Relaxed structures from a DFT study of these cases:
- bulk tetragonal (P4mm) BaTiO3; stress-free
- bulk cubic perovskite SrMoO3; stress-free
- a shorted capacitor of tetragonal (P4mm) BaTiO3 (001) between SrO-ended SrMoO3(001) electrodes; 17 cation planes thick, ending in TiO2, cubic perovskite SrMoO3 strained to fit the film, abrupt single-domain model

They can include metastable forms, forms that only their symmetry keeps from distorting, and reference structures, such as a clean host or a free molecule. Many lattices were held, and may come from another functional. Learned potentials proposed many of the starting structures, and made any amorphous part.

A periodic stack of film and electrode (8 Ba, 3 Mo, 36 O, 4 Sr and 9 Ti atoms), relaxed in r2SCAN+rVV10 with its third lattice vector free:
60
Lattice="3.9652 0 0 0 3.9652 0 0 0 48.0022" pbc="T T T"
Ba 0 0 0
O 1.983 0 1.953
O 0 1.983 1.953
Ti 1.983 1.983 2.058
O 1.983 1.983 3.929
Ba 0 0 4.021
O 1.983 0 5.988
O 0 1.983 5.988
Ti 1.983 1.983 6.095
O 1.983 1.983 7.963
Ba 0 0 8.052
O 1.983 0 10.025
O 0 1.983 10.025
Ti 1.983 1.983 10.133
O 1.983 1.983 12
Ba 0 0 12.087
O 1.983 0 14.059
O 0 1.983 14.059
Ti 1.983 1.983 14.164
O 1.983 1.983 16.035
Ba 0 0 16.119
O 1.983 0 18.091
O 0 1.983 18.091
Ti 1.983 1.983 18.192
Ba 0 0 20.147
O 1.983 1.983 20.069
O 1.983 0 22.12
O 0 1.983 22.12
Ti 1.983 1.983 22.209
O 1.983 1.983 24.104
Ba 0 0 24.162
O 1.983 0 26.144
O 0 1.983 26.144
Ti 1.983 1.983 26.204
O 1.983 1.983 28.13
Ba 0 0 28.157
O 1.983 0 30.191
O 0 1.983 30.191
Ti 1.983 1.983 30.18
Sr 0 0 32.033
O 1.983 1.983 32.081
O 1.983 0 34.09
O 0 1.983 34.09
Mo 1.983 1.983 34.087
Sr 0 0 36.06
O 1.983 1.983 36.083
O 1.983 0 38.06
O 0 1.983 38.06
Mo 1.983 1.983 38.064
O 1.983 1.983 40.034
Sr 0 0 40.071
O 1.983 0 41.999
O 0 1.983 41.999
Mo 1.983 1.983 42.027
O 1.983 1.983 43.992
Sr 0 0 44.132
O 1.983 0 45.888
O 0 1.983 45.888
Ti 1.983 1.983 46.006
O 1.983 1.983 47.899
